Relaxed structures: amorphous SiO2/HfO2 with an oxide layer of 50% Nd and 50% Ra

Each slab has the added oxide between SiO2 below and HfO2 above. Learned potentials melted, quenched and relaxed it. DFT then relaxed only its middle, for up to 12 steps.

A slab (Hf24Nd4O106Ra4Si24), relaxed in r2SCAN:
162
Lattice="10.5 0 0 0 10.5 0 0 0 30" pbc="T T F"
O 8.34 2.939 5.476
O 9.342 5.638 5.716
O 2.795 9.296 5.907
O 0.24 7.899 6.04
O 4.373 0.968 6.064
O 0.444 3.66 6.074
Si 9.357 4.074 6.162
O 2.63 5.498 6.181
O 7.881 7.636 6.437
O 5.598 9.187 6.487
O 5.832 3.13 6.605
Si 9.432 7.019 6.583
Si 4.148 9.952 6.612
O 2.979 3.093 6.681
Si 1.805 4.212 6.806
O 5.072 6.774 6.774
Si 1.552 8.604 6.779
Si 4.413 2.364 6.913
Si 7.42 2.819 6.885
Si 6.339 7.835 7.051
Si 3.541 6.37 7.229
O 8.438 3.956 7.56
O 2.469 7.542 7.644
O 0.802 9.751 7.643
O 7.462 1.465 7.818
O 9.897 6.681 8.123
O 3.784 10.035 8.204
O 1.189 4.68 8.263
O 4.423 2.023 8.501
O 3.766 5.393 8.504
O 6.7 7.83 8.628
Si 0.62 0.262 8.882
O 9.77 1.144 8.868
O 1.883 1.278 8.883
Si 3.447 0.871 9.066
Si 0.252 5.694 9.124
Si 8.202 1.289 9.272
O 6.069 4.247 9.407
Si 4.649 4.986 9.76
O 8.128 2.708 10.014
O 1.367 6.374 10.123
O 9.585 5.234 10.17
Si 6.243 7.538 10.151
O 0.766 9.883 10.257
O 7.74 0.238 10.422
O 5.128 6.394 10.364
O 3.827 1.074 10.62
Si 6.92 3.55 10.593
O 3.783 3.91 10.641
O 7.641 7.066 10.749
O 5.577 8.833 10.88
Si 4.249 2.5 11.321
Si 8.573 5.874 11.293
O 5.887 2.612 11.44
O 7.574 4.59 11.645
Si 1.669 6.477 11.723
Si 0.499 9.446 11.82
O 9.383 9.461 11.966
Si 8.155 10.492 12.024
O 3.226 6.691 12.152
O 1.014 7.923 12.177
Si 5.469 9.098 12.48
O 1.104 5.285 12.625
O 9.175 6.443 12.619
O 3.588 2.284 12.776
O 6.917 9.757 12.867
O 1.235 10.302 12.942
O 8.425 1.228 13.021
O 4.297 10.126 12.969
O 5.19 5.045 13.172
O 5.302 7.716 13.285
Si 4.32 6.348 13.352
Si 4.217 1.104 13.762
Ra 0.667 2.242 13.852
O 5.745 1.543 13.988
Nd 6.855 3.686 13.992
Hf 10.257 5.735 14.159
O 9.2 4.162 14.345
Nd 2.338 8.711 14.515
O 3.586 6.478 14.79
Hf 7.376 0.51 14.956
O 3.216 1.08 15.008
O 1.142 5.099 15.563
O 9.088 6.595 15.596
O 8.394 9.444 15.562
O 7.849 2.24 15.673
O 4.029 9.193 15.749
O 5.677 4.038 16.008
O 0.86 8.545 16.139
O 6.032 0.586 16.442
O 0.389 2.453 16.401
Nd 3.267 4.699 16.512
Ra 5.946 7.676 16.515
Hf 9.528 8.172 16.702
Hf 3.985 0.289 16.933
Nd 9.674 4.453 16.904
Hf 6.371 2.579 17.23
O 4.385 2.289 17.635
O 7.93 3.578 17.939
O 2.289 0.502 17.956
Hf 0.773 1.82 18.137
O 3.748 6.282 18.133
O 8.203 8.572 18.189
O 9.77 6.542 18.269
O 4.621 9.504 18.33
O 10.087 0.156 18.53
O 2.334 3.405 18.568
O 6.511 6.232 18.925
O 10.153 3.25 19.025
O 6.814 0.602 19.181
O 6.074 3.178 19.392
Hf 4.119 2.94 19.589
Ra 1.627 9.097 19.604
Hf 8.223 6.978 19.681
Hf 8.489 10.117 19.663
Hf 4.789 6.569 19.782
Hf 8.185 3.194 19.913
Ra 1.126 5.181 20.083
Hf 5.4 9.973 20.057
O 6.746 8.531 20.242
O 4.111 1.19 20.484
O 4.016 4.855 20.489
O 8.829 5.031 20.484
O 4.026 8.304 20.54
O 9.423 8.437 20.531
O 8.964 1.44 20.559
O 7.765 3.14 22.144
O 7.766 6.64 22.144
O 7.764 10.142 22.144
O 2.513 3.141 22.154
O 2.515 6.64 22.155
O 2.513 10.142 22.154
O 5.039 3.136 22.349
O 10.292 3.137 22.344
O 5.04 6.635 22.347
O 10.293 6.638 22.342
O 5.039 10.136 22.349
O 10.291 10.136 22.345
Hf 3.926 1.387 22.641
Hf 9.178 1.387 22.629
Hf 3.926 4.886 22.64
Hf 9.178 4.887 22.628
Hf 3.928 8.386 22.639
Hf 9.179 8.386 22.628
Hf 1.261 3.136 23.737
Hf 6.515 3.135 23.731
Hf 1.261 6.636 23.736
Hf 6.515 6.635 23.73
Hf 1.262 10.135 23.737
Hf 6.515 10.135 23.731
O 2.556 1.389 24.113
O 7.809 1.389 24.101
O 2.556 4.886 24.112
O 7.808 4.888 24.099
O 2.556 8.389 24.11
O 7.808 8.388 24.098
O 0.115 1.386 24.157
O 5.369 1.385 24.162
O 0.114 4.887 24.158
O 5.368 4.886 24.162
O 0.114 8.385 24.159
O 5.368 8.385 24.162

A slab (Hf24Nd4O106Ra4Si24), relaxed in r2SCAN:
162
Lattice="10.5 0 0 0 10.5 0 0 0 30" pbc="T T F"
O 6.88 1.986 5.425
O 9.453 3.037 5.415
O 0.9 5.006 5.518
O 8.8 5.603 5.639
O 7.811 8.13 5.66
O 8.746 0.333 5.798
O 3.539 5.602 5.816
O 6.226 5.941 5.918
Si 8.409 1.913 6.001
Si 9.922 4.499 6.035
O 1.839 7.519 6.029
O 4.389 0.881 6.077
O 4.967 3.49 6.124
Si 5.539 1.998 6.348
Si 2.026 5.938 6.282
Si 7.684 6.596 6.261
O 10.185 8.838 6.347
O 2.057 10.131 6.329
Si 4.941 5.082 6.434
Si 8.664 9.329 6.408
Si 1.22 8.806 6.771
Si 3.386 0.126 7.119
O 8.416 2.32 7.572
O 10.035 4.465 7.663
O 3.985 9.291 7.804
O 5.978 1.661 7.893
O 1.813 5.718 7.883
O 7.998 6.759 7.876
O 8.048 9.364 7.928
O 4.933 5.23 8.038
O 3.024 1.074 8.362
O 1.264 8.725 8.393
O 1.68 3.224 8.461
Si 0.859 4.606 8.578
O 5.887 7.891 8.587
Si 7.259 2.281 8.687
Si 7.469 8.053 8.728
Si 4.512 8.521 9.106
Si 2.761 2.381 9.247
O 6.71 3.743 9.211
Si 5.239 4.38 9.361
O 4.101 3.221 9.646
O 3.578 7.272 9.658
Si 0.901 8.991 9.936
O 0.007 10.436 9.941
O 7.748 1.568 10.018
O 0.399 4.798 10.077
O 8.061 8.197 10.211
O 4.89 9.389 10.429
O 2.053 1.909 10.636
O 5.13 5.366 10.677
O 0.476 7.705 10.725
Si 1.091 0.647 10.938
O 2.044 9.789 10.923
Si 3.839 6.377 11.017
Si 7.431 1.515 11.601
O 2.818 5.355 11.729
Si 7.836 8.81 11.684
O 7.543 10.399 11.838
Nd 0.519 5.876 11.936
Si 5.016 8.839 11.976
O 6.067 2.182 12.092
O 4.064 7.513 12.163
O 6.475 8.142 12.245
O 0.455 0.924 12.387
O 8.641 2.137 12.513
O 9.04 8.475 12.668
Nd 4.362 3.511 12.828
O 4.725 9.953 13.036
Si 9.883 1.624 13.422
O 9.508 6.128 13.732
O 2.684 2.403 13.784
Ra 2.385 10.099 13.885
O 0.132 2.92 14.076
Si 9.498 7.715 14.062
O 0.51 8.225 14.395
O 9.532 0.576 14.56
Ra 6.844 10.38 14.634
Si 1.619 2.918 14.902
O 5.05 3.84 14.973
O 1.757 4.464 15.321
O 8.612 8.217 15.329
O 4.406 0.922 15.78
O 1.509 1.848 16.148
Ra 9.713 4.888 16.125
Nd 10.279 9.593 16.237
O 5.569 8.786 16.272
Hf 5.11 2.639 16.494
O 2.165 9.084 16.571
Ra 3.547 5.938 16.738
O 6.959 1.845 16.766
Hf 4.077 9.814 16.919
O 6.167 6.253 17.607
O 3.56 3.108 17.742
O 10.349 8.008 17.989
O 0.417 0.263 18.335
Hf 1.889 1.996 18.284
O 0.683 3.53 18.329
O 5.435 0.149 18.389
O 2.943 0.168 18.442
O 3.975 8.151 18.377
Nd 6.601 8.447 18.379
O 5.951 3.456 18.485
O 8.713 4.366 18.568
Hf 1.674 8.99 18.687
Hf 6.962 1.52 18.758
O 8.136 10.267 18.765
Hf 7.018 5.274 18.983
O 1.727 7.127 19.411
O 8.118 6.948 19.494
O 3.528 5.343 19.561
Hf 10.08 7.128 19.846
O 8.531 2.041 19.911
Hf 4.388 3.617 19.904
Hf 9.977 3.577 19.9
Hf 9.691 0.313 19.97
Hf 4.208 0.153 20.102
O 3.136 2.032 20.059
Hf 3.651 7.297 20.187
O 0.515 1.837 20.432
O 0.127 9.002 20.438
O 5.709 1.748 20.457
O 0.19 5.343 20.529
O 5.468 8.844 20.474
O 2.792 9.166 20.486
O 5.856 5.207 20.566
O 4.462 0.135 22.141
O 9.711 0.132 22.138
O 4.46 3.632 22.142
O 9.71 3.627 22.133
O 4.46 7.132 22.141
O 9.708 7.131 22.134
O 1.741 0.131 22.332
O 6.991 0.137 22.336
O 1.74 3.634 22.329
O 6.989 3.635 22.335
O 1.74 7.132 22.333
O 6.99 7.136 22.341
Hf 0.626 1.881 22.614
Hf 5.875 1.885 22.625
Hf 0.627 5.38 22.616
Hf 5.878 5.384 22.626
Hf 0.628 8.882 22.617
Hf 5.878 8.886 22.624
Hf 3.213 0.132 23.724
Hf 8.465 0.134 23.724
Hf 3.211 3.632 23.724
Hf 8.465 3.632 23.722
Hf 3.214 7.131 23.725
Hf 8.467 7.132 23.725
O 2.068 1.884 24.14
O 4.511 1.882 24.101
O 7.32 1.885 24.149
O 9.763 1.883 24.094
O 2.068 5.382 24.146
O 4.512 5.383 24.1
O 9.763 5.38 24.09
O 2.069 8.883 24.147
O 4.511 8.882 24.097
O 9.764 8.877 24.093
O 7.322 5.383 24.151
O 7.322 8.888 24.151

A slab (Hf24Nd4O106Ra4Si24), relaxed in r2SCAN:
162
Lattice="10.5 0 0 0 10.5 0 0 0 30" pbc="T T F"
O 8.882 0.385 5.169
O 0.942 1.291 5.262
O 3.593 0.827 5.396
O 0.524 9.231 5.391
O 6.196 0.616 5.481
O 0.556 6.672 5.623
Si 10.387 0.167 5.748
O 2.601 3.229 5.904
Si 7.65 1.052 6.014
Si 2.325 1.642 6.005
O 7.774 2.646 5.961
O 9.667 4.363 6.12
O 2.803 8.039 6.128
Si 1.197 8.036 6.244
O 5.389 7.23 6.311
Si 4.857 0.524 6.379
O 7.023 5.058 6.384
Si 8.195 3.984 6.741
O 4.294 5.002 6.715
Si 0.125 5.529 6.689
Si 5.708 5.776 6.972
Si 4.173 8.086 6.988
Si 2.924 4.26 7.119
O 4.696 9.592 7.08
O 1.544 5.079 7.349
O 10.269 0.291 7.359
O 7.701 0.554 7.566
O 2.305 1.253 7.608
O 4.858 1.587 7.637
O 9.619 6.216 7.783
O 0.794 8.129 7.841
O 8.339 3.732 8.337
O 8.791 8.791 8.263
Si 8.999 10.402 8.269
Si 3.509 1.893 8.514
O 3.242 3.494 8.524
O 3.883 7.493 8.482
Si 9.894 7.629 8.52
O 5.988 5.991 8.56
Si 4.829 6.624 9.519
O 0.065 2.996 9.727
Si 9.206 3.75 9.689
O 9.024 0.436 9.826
O 3.318 1.253 9.944
O 10.243 7.65 10.118
O 4.217 5.367 10.343
O 5.353 7.745 10.532
O 1.292 9.99 10.453
O 5.387 10.494 10.761
O 8.65 4.494 10.924
O 7.534 9.09 10.909
O 5.013 2.695 11.12
Si 0.476 8.806 11.12
Si 4.366 1.165 11.207
Si 5.974 9.048 11.229
Nd 1.212 1.646 11.302
Si 8.513 10.331 11.296
Si 4.069 4.083 11.379
O 2.552 3.635 11.51
O 9.791 9.595 12.001
O 1.284 8 12.219
O 3.431 0.786 12.434
O 7.971 0.837 12.394
Ra 0.82 5.512 12.499
O 4.794 4.551 12.761
O 5.595 8.9 12.781
Ra 7.305 3.379 13.001
O 0.265 2.242 13.291
O 3.264 6.615 13.321
Nd 3.11 8.974 13.303
Si 4.451 5.729 13.873
O 5.877 6.532 13.971
O 9.531 4.412 14.219
Si 5.961 8.166 14.266
Si 10.347 3.083 14.607
O 7.48 8.473 14.615
Nd 8.887 10.261 14.757
O 4.702 8.706 15.078
O 1.968 9.548 15.087
O 4.098 4.914 15.247
O 9.42 2.108 15.597
O 1.091 3.412 15.65
O 6.433 3.5 15.609
O 1.335 6.387 15.797
O 9.936 8.774 16.086
O 7.298 0.468 16.212
Ra 8.547 6.316 16.214
Hf 1.28 8.316 16.401
Si 5.421 4.435 16.576
Hf 2.424 4.918 16.68
Ra 3.82 0.498 16.813
O 5.746 6.027 16.757
Hf 7.542 2.466 17.109
O 4.121 3.625 17.283
Hf 0.143 2.561 17.433
O 8.993 3.881 17.715
O 6.389 4.035 17.981
O 2.138 9.155 17.986
O 8.957 1.165 18.057
O 1.58 1.475 18.11
O 2.898 6.294 18.062
O 5.422 9.238 18.091
Hf 7.177 10.003 18.098
O 1.443 4.034 18.172
O 7.989 8.152 18.192
O 6.167 1.461 18.276
Nd 5.154 7.109 18.662
O 10.203 6.209 18.902
Hf 5.299 2.97 19.328
O 10.277 9.554 19.312
O 10.259 2.693 19.594
Hf 9.262 7.809 19.749
O 3.772 1.542 19.819
Hf 9.306 4.53 19.787
Hf 1.898 6.119 19.898
Hf 1.791 9.455 19.933
Hf 9.592 0.803 19.975
Hf 1.893 2.697 19.96
O 3.707 4.386 19.971
O 7.42 3.106 20.148
O 3.42 7.992 20.071
O 7.772 10.065 20.114
O 7.913 6.215 20.213
O 0.874 7.753 20.512
O 1.099 0.846 20.605
O 0.892 4.567 20.62
O 5.34 6.378 21.198
O 5.307 9.823 21.339
O 5.28 2.835 21.419
O 8.758 1.144 21.81
O 8.795 4.488 21.805
O 8.74 8.134 21.764
Hf 4.302 1.037 21.883
O 2.818 2.809 21.906
Hf 4.326 4.643 21.945
O 2.858 6.244 21.884
Hf 4.318 8.115 21.913
O 2.86 9.819 21.872
Hf 7.239 2.833 22.175
Hf 7.238 6.336 22.174
Hf 7.238 9.834 22.178
O 6.348 1.083 22.8
O 0.324 2.824 22.831
O 6.35 4.584 22.793
O 0.323 6.329 22.834
O 6.348 8.084 22.801
O 0.322 9.828 22.843
Hf 9.76 1.082 23.547
Hf 9.762 4.582 23.535
Hf 9.76 8.082 23.543
O 3.401 1.08 23.721
O 3.403 4.584 23.719
O 3.405 8.082 23.731
Hf 2.074 2.829 23.767
Hf 2.075 6.33 23.77
Hf 2.075 9.828 23.773
O 8.546 2.831 23.894
O 8.544 6.326 23.89
O 8.544 9.828 23.9
O 1.035 1.082 24.616
O 1.035 4.577 24.607
O 1.034 8.076 24.615

A slab (Hf24Nd4O106Ra4Si24), relaxed in r2SCAN:
162
Lattice="10.5 0 0 0 10.5 0 0 0 30" pbc="T T F"
O 8.595 2.858 5.404
O 0.786 3.398 5.581
O 10.207 0.818 5.669
O 5.875 2.416 5.726
O 2.65 5.409 5.743
O 3.262 2.797 5.879
O 1.741 9.798 5.945
Si 10.053 2.413 6.007
O 3.583 8.041 5.953
O 4.184 0.282 6.165
Si 7.246 3.088 6.306
Si 2.167 3.931 6.284
Si 4.482 1.883 6.41
O 9.866 8.601 6.363
O 5.073 6.066 6.517
Si 3.209 9.513 6.54
Si 0.245 10.005 6.479
O 7.181 4.684 6.588
Si 3.532 6.531 6.557
O 7.477 7.368 6.554
Si 6.567 6.095 7.091
Si 8.673 8.107 7.387
O 10.048 2.59 7.617
O 7.49 2.323 7.715
O 2.063 4.099 7.918
O 4.572 2.184 7.999
O 2.935 6.519 8.077
O 3.147 9.309 8.143
O 0.291 10.341 8.069
O 8.343 9.506 8.182
Si 8.811 2.454 8.637
O 6.499 6.269 8.712
O 8.938 7.068 8.656
Si 2.335 5.307 8.989
Si 9.527 10.202 9.079
O 8.978 3.771 9.52
O 9.002 1.137 9.567
Si 4.748 1.976 9.583
O 0.793 5.327 9.622
Si 7.737 6.709 9.715
Si 3.374 9.665 9.702
O 4.284 0.457 9.874
O 3.812 3.133 10.235
O 6.22 2.113 10.267
O 10.039 9.275 10.328
Si 9.905 4.787 10.405
O 3.328 5.622 10.367
O 4.009 8.314 10.368
O 7.052 7.857 10.585
O 2.022 10.012 10.558
O 8.642 5.845 10.755
O 1.61 7.493 10.917
Si 3.187 7.162 11.15
Si 0.917 8.971 11.135
O 6.811 10.334 11.214
Si 4.168 4.295 11.347
O 5.678 4.697 11.471
Si 6.511 1.341 11.695
O 10.287 4.222 11.816
Si 6.95 8.852 11.848
O 7.769 1.976 12.522
O 5.141 1.466 12.56
O 3.249 4.227 12.605
O 3.64 7.033 12.675
O 8.305 8.822 12.686
O 0.692 8.961 12.741
O 5.715 8.514 12.812
Nd 7.257 4.593 13.198
Nd 1.258 3.406 13.323
O 10.284 1.409 13.562
Hf 9.595 7.804 13.633
Si 4.918 7.429 13.709
Si 8.735 1.782 13.923
O 8.788 6.121 13.88
O 2.908 1.703 13.971
Si 4.547 1.784 14.078
O 5.776 6.154 14.146
Nd 1.459 10.491 14.464
O 5.282 3.124 14.627
O 8.607 3.243 14.585
O 8.043 0.727 14.953
O 4.323 8.137 15.04
O 4.985 0.577 15.093
O 1.385 4.417 15.174
O 9.398 8.512 15.358
Ra 3.645 5.067 16.035
O 0.121 0.242 16.197
Hf 4.606 9.643 16.436
Ra 7.611 6.638 16.491
O 2.636 10.039 16.473
Hf 8.696 10.119 16.563
Nd 6.532 2.374 16.653
O 6.749 9.373 16.925
Ra 10.193 3.517 16.992
O 7.385 4.231 17.275
O 9.804 5.983 17.744
O 8.45 1.209 17.837
O 4.612 3.255 17.814
Hf 1.151 10.05 17.884
O 5.167 0.582 17.984
O 4.439 8.456 18.242
O 9.735 9.138 18.182
O 0.762 1.423 18.433
O 1.783 8.138 18.39
O 2.12 5.15 18.451
Hf 0.743 6.534 18.916
Hf 6.058 9.461 19.039
O 7.32 7.835 19.199
Hf 4.635 2.138 19.34
O 6.714 2.27 19.623
O 2.218 10.26 19.757
Hf 8.485 1.461 19.92
O 2.675 2.871 19.909
Ra 7.236 5.105 19.869
Hf 3.233 8.385 19.985
Hf 8.928 8.666 20.036
Hf 3.278 5.037 20.139
O 7.535 10.202 20.2
Hf 1.302 1.53 20.288
O 4.612 6.63 20.404
O 10.02 2.809 20.455
O 2.101 6.697 20.538
O 9.876 6.928 20.466
O 4.74 9.919 20.498
O 4.869 3.723 20.59
O 10.049 10.434 20.566
O 3.373 1.496 22.196
O 8.623 1.502 22.19
O 3.369 4.999 22.194
O 8.618 5.001 22.191
O 3.372 8.499 22.197
O 8.621 8.493 22.193
O 0.649 1.494 22.392
O 5.901 1.496 22.383
O 0.647 4.996 22.396
O 5.896 4.996 22.384
O 0.649 8.49 22.395
O 5.898 8.496 22.384
Hf 4.783 3.245 22.674
Hf 10.034 3.245 22.677
Hf 4.782 6.746 22.673
Hf 10.032 6.743 22.683
Hf 4.782 10.246 22.678
Hf 10.036 10.243 22.677
Hf 2.12 1.493 23.781
Hf 7.37 1.496 23.773
Hf 2.121 4.993 23.782
Hf 7.367 4.995 23.775
Hf 2.12 8.492 23.784
Hf 7.367 8.494 23.776
O 3.413 3.245 24.147
O 8.661 3.248 24.146
O 8.662 10.248 24.144
O 0.971 3.244 24.208
O 6.22 3.246 24.201
O 0.973 6.743 24.214
O 3.416 6.746 24.15
O 6.22 6.746 24.199
O 8.662 6.745 24.155
O 0.971 10.242 24.206
O 3.413 10.248 24.153
O 6.221 10.246 24.201

A slab (Hf24Nd4O106Ra4Si24), relaxed in r2SCAN:
162
Lattice="10.5 0 0 0 10.5 0 0 0 30" pbc="T T F"
O 2.804 2.815 5.393
O 8.186 3.61 5.375
O 5.684 2.677 5.541
O 4.209 0.537 5.604
O 9.304 6.249 5.631
O 0.268 4.088 5.714
O 7.726 0.898 5.758
O 0.856 7.983 5.816
Si 4.201 2.12 5.966
Si 7.235 2.443 6.049
Si 9.264 4.665 6.048
O 6.186 9.282 6.037
O 3.549 8.567 6.124
O 8.827 8.846 6.057
Si 1.425 3.113 6.285
Si 9.853 7.605 6.367
Si 4.667 9.713 6.425
Si 7.643 9.903 6.45
O 0.707 1.694 6.679
Si 2.077 8.446 6.799
O 1.689 9.894 7.404
O 4.124 2.274 7.572
O 8.797 4.752 7.602
O 7.365 2.613 7.671
O 1.978 3.761 7.67
Si 0.971 0.713 7.961
O 2.145 7.383 8.032
O 10.065 7.369 7.994
O 4.688 10.034 8.013
O 7.71 10.076 8.061
Si 2.926 2.761 8.539
Si 7.881 3.848 8.589
O 10.11 0.345 8.724
O 1.993 1.491 8.969
Si 0.854 7.152 8.997
O 6.792 4.69 9.345
Si 8.652 10.409 9.34
Si 4.517 10.126 9.577
O 9.023 3.404 9.718
O 3.541 3.397 9.862
O 0.869 5.896 10.007
O 0.975 8.448 9.989
O 3.737 8.778 9.999
O 8.003 1.117 10.187
O 4.957 0.7 10.545
O 8.66 9.222 10.458
Si 2.332 8.672 10.814
Si 8.721 2.369 10.897
Si 3.462 3.499 11.459
Si 1.5 5.877 11.521
O 2.175 10.116 11.48
O 10.122 1.917 11.612
Ra 7.11 5.785 11.587
O 2.556 7.204 11.604
O 2.156 4.449 11.767
O 7.765 2.96 12.076
Si 8.385 9.14 12.103
O 4.684 4.253 12.166
O 3.129 2.089 12.263
O 6.894 8.844 12.546
O 9.364 7.926 12.579
Si 2.56 0.62 12.693
O 0.487 6.084 12.745
O 9.028 10.432 12.916
Si 10.048 1.179 13.066
O 1.102 0.862 13.476
Si 0.041 7.471 13.608
Si 8.014 3.253 13.712
O 3.476 10.281 13.727
O 8.568 4.731 13.831
O 1.296 8.467 13.783
Nd 3.523 7.612 13.946
O 9.281 2.198 14.088
Nd 4.358 3.904 14.441
O 6.628 2.928 14.481
O 2.54 5.723 14.674
Ra 6.21 0.148 14.863
O 10.036 6.945 15.027
Nd 0.27 4.676 15.083
O 1.987 3.015 15.26
O 4.942 5.963 15.336
Nd 2.052 10.321 15.694
O 3.963 1.518 15.877
O 10.345 0.334 16.033
O 3.063 8.145 16.081
Si 2.93 2.611 16.524
O 9.329 3.549 16.484
Hf 3.302 6.13 16.627
O 3.78 3.985 16.841
O 6.59 8.619 16.788
Hf 9.476 1.731 17.14
Ra 9.284 8.326 17.131
O 1.462 5.457 17.176
O 7.53 1.355 17.362
Ra 6.832 4.6 17.386
O 2.026 1.738 17.581
O 4.458 6.673 18.373
Hf 5.89 8.294 18.52
O 9.915 0.107 18.687
O 9.773 6.188 18.704
O 4.841 10.141 18.694
O 5.373 2.753 18.836
O 10.358 2.817 18.862
Hf 6.365 1.031 19.015
Hf 0.978 5.167 19.094
O 7.216 6.977 19.209
Hf 1.18 1.079 19.335
O 7.278 9.617 19.449
O 2.059 9.801 19.385
O 2.774 4.302 19.662
O 1.901 6.706 19.889
O 7.861 4.455 20.014
O 7.852 1.483 20.297
Hf 3.756 6.332 20.304
Hf 8.71 6.338 20.328
Hf 4.135 3.034 20.365
Hf 3.716 10.11 20.39
Hf 8.956 10.096 20.402
O 2.715 1.524 20.494
Hf 9.102 3.054 20.471
O 4.638 8.211 20.708
O 9.622 8.237 20.757
O 5.158 1.128 20.892
O 4.987 4.797 20.949
O 10.33 4.753 20.902
O 10.363 1.185 20.972
O 3.786 2.982 22.544
O 9.037 2.99 22.547
O 3.791 6.488 22.543
O 9.039 6.487 22.549
O 3.789 9.993 22.547
O 9.04 9.987 22.548
O 1.064 2.988 22.744
O 6.314 2.985 22.741
O 1.067 6.486 22.737
O 6.317 6.488 22.745
O 1.066 9.987 22.745
O 6.319 9.988 22.738
Hf 5.2 1.236 23.031
Hf 10.452 1.237 23.032
Hf 5.204 4.736 23.027
Hf 10.45 4.737 23.032
Hf 5.205 8.238 23.029
Hf 10.453 8.236 23.032
Hf 2.538 2.986 24.131
Hf 7.785 2.986 24.131
Hf 2.539 6.485 24.127
Hf 7.789 6.486 24.134
Hf 2.538 9.987 24.133
Hf 7.788 9.987 24.131
O 3.831 1.238 24.507
O 9.08 1.239 24.502
O 3.833 4.736 24.497
O 9.082 4.738 24.507
O 3.833 8.238 24.499
O 9.083 8.237 24.505
O 1.39 1.237 24.559
O 6.639 1.236 24.558
O 1.392 4.739 24.557
O 6.64 4.737 24.556
O 1.392 8.234 24.558
O 6.641 8.24 24.559

A slab (Hf24Nd4O106Ra4Si24), relaxed in r2SCAN:
162
Lattice="10.5 0 0 0 10.5 0 0 0 30" pbc="T T F"
O 7.322 1.73 5.412
O 6.641 9.567 5.491
O 9.236 10.458 5.52
O 0.609 8.67 5.636
O 7.77 4.581 5.729
O 7.495 7.1 5.677
O 1.306 0.767 5.88
O 10.034 6.24 5.943
Si 7.697 0.242 5.964
O 2.22 6.694 6.137
O 4.83 7.526 6.079
Si 6.352 8.117 6.223
Si 0.179 10.134 6.175
Si 7.357 3.101 6.318
Si 8.454 5.959 6.319
O 3.028 2.708 6.35
O 4.219 4.967 6.439
Si 0.727 7.261 6.437
Si 3.73 6.478 6.704
O 5.844 3.1 6.935
Si 1.938 1.7 7.052
Si 4.263 3.494 7.106
O 8.655 2.882 7.247
O 7.672 0.173 7.598
O 6.643 8.289 7.806
O 0.143 10.117 7.805
O 0.671 2.4 7.853
O 8.443 6.073 7.953
O 0.541 7.594 8.037
O 2.887 0.908 8.138
O 3.634 6.554 8.301
Si 9.725 2.888 8.434
Si 7.491 9.409 8.607
O 3.903 3.24 8.698
Si 0.024 8.908 8.886
O 8.908 8.784 9.011
O 10.012 4.357 9.069
Si 3.532 1.802 9.355
Si 8.97 5.516 9.392
O 9.025 2.061 9.647
O 4.875 1.035 9.776
O 5.565 5.958 9.78
Si 4.046 6.57 9.86
O 6.849 9.883 9.973
O 7.748 4.605 10.228
O 9.63 6.534 10.421
O 0.556 8.775 10.396
O 4.115 8.114 10.472
O 2.647 2.138 10.671
Si 6.011 0.485 10.752
O 3.167 5.652 10.812
Si 8.26 2.66 10.933
Si 6.452 5.43 11.004
O 6.945 1.737 11.214
Si 10.274 7.704 11.394
O 2.808 10.195 11.578
O 6.989 6.757 11.732
Si 3.997 9.116 11.72
O 5.755 4.403 12.007
O 5.349 10.089 11.957
Si 2.609 1.245 12.118
O 8.993 8.465 12.092
O 9.02 3.124 12.179
Nd 3.509 4.239 12.46
O 0.728 7.177 12.561
O 1.291 1.494 12.909
O 3.922 1.831 12.914
Si 7.903 7.49 12.873
O 3.828 8.418 13.164
O 8.806 6.289 13.504
O 7.039 8.274 13.947
O 3.745 5.868 14.076
Ra 7.715 4.002 14.16
Si 3.507 7.426 14.425
Hf 0.113 6.598 14.467
Nd 4.975 0.174 14.607
Ra 0.096 10.485 14.614
O 0.225 4.737 15.017
O 1.986 7.635 15.055
O 9.609 7.793 15.628
O 2.987 0.072 15.655
O 9.081 2.251 15.657
O 4.403 8.057 15.652
O 6.809 10.318 15.931
O 4.88 2 16.095
O 7.021 5.746 16.193
Nd 7.45 8.129 16.192
Hf 0.095 3.297 16.532
O 2.19 3.472 16.638
Ra 4.327 5.097 16.727
O 0.94 1.35 16.807
Hf 2.721 8.898 16.884
Hf 3.109 1.734 17.07
Nd 7.497 1.528 17.206
O 9.352 4.783 17.311
O 0.866 9.336 17.251
Si 7.803 5.188 17.501
O 6.922 3.855 17.977
O 2.932 7.281 18.145
O 3.589 10.299 18.161
O 9.699 2.451 18.33
O 7.974 6.548 18.434
O 8.77 10.271 18.384
Hf 0.266 0.458 18.522
O 4.13 3.063 18.608
Ra 0.193 6.926 18.944
O 5.452 6.394 19.196
O 1.898 1.678 19.274
O 2.175 5.075 19.629
O 7.098 1.699 19.718
O 1.283 9.685 19.743
O 6.597 8.757 19.838
Hf 5.827 3.263 19.888
Hf 3.65 6.563 19.865
Hf 8.903 3.149 20.048
Hf 3.081 10.271 20.09
Hf 2.743 3.269 20.16
Hf 7.135 6.868 20.232
Hf 7.988 10.06 20.244
O 7.261 4.573 20.384
O 9.565 1.243 20.602
O 4.204 1.531 20.631
O 9.88 4.713 20.574
O 8.991 8.322 20.6
O 3.853 8.433 20.599
O 4.388 4.608 20.66
O 0.661 3.11 22.205
O 5.91 3.115 22.198
O 0.663 6.616 22.203
O 5.911 6.612 22.196
O 0.663 10.112 22.208
O 5.912 10.112 22.198
O 3.381 3.113 22.39
O 8.635 3.114 22.397
O 3.385 6.613 22.397
O 8.634 6.616 22.392
O 3.384 10.116 22.39
O 8.637 10.113 22.398
Hf 4.5 1.365 22.677
Hf 9.752 1.364 22.689
Hf 4.498 4.862 22.679
Hf 9.748 4.866 22.683
Hf 4.501 8.365 22.677
Hf 9.753 8.363 22.688
Hf 1.914 3.111 23.787
Hf 7.162 3.113 23.784
Hf 1.914 6.613 23.788
Hf 7.161 6.613 23.782
Hf 1.919 10.113 23.789
Hf 7.164 10.112 23.784
O 0.62 1.364 24.165
O 3.064 1.363 24.206
O 5.868 1.366 24.151
O 8.309 1.363 24.21
O 0.617 4.867 24.156
O 3.059 4.859 24.208
O 5.864 4.864 24.154
O 8.307 4.866 24.207
O 0.622 8.362 24.163
O 3.065 8.366 24.207
O 5.869 8.364 24.152
O 8.31 8.361 24.211
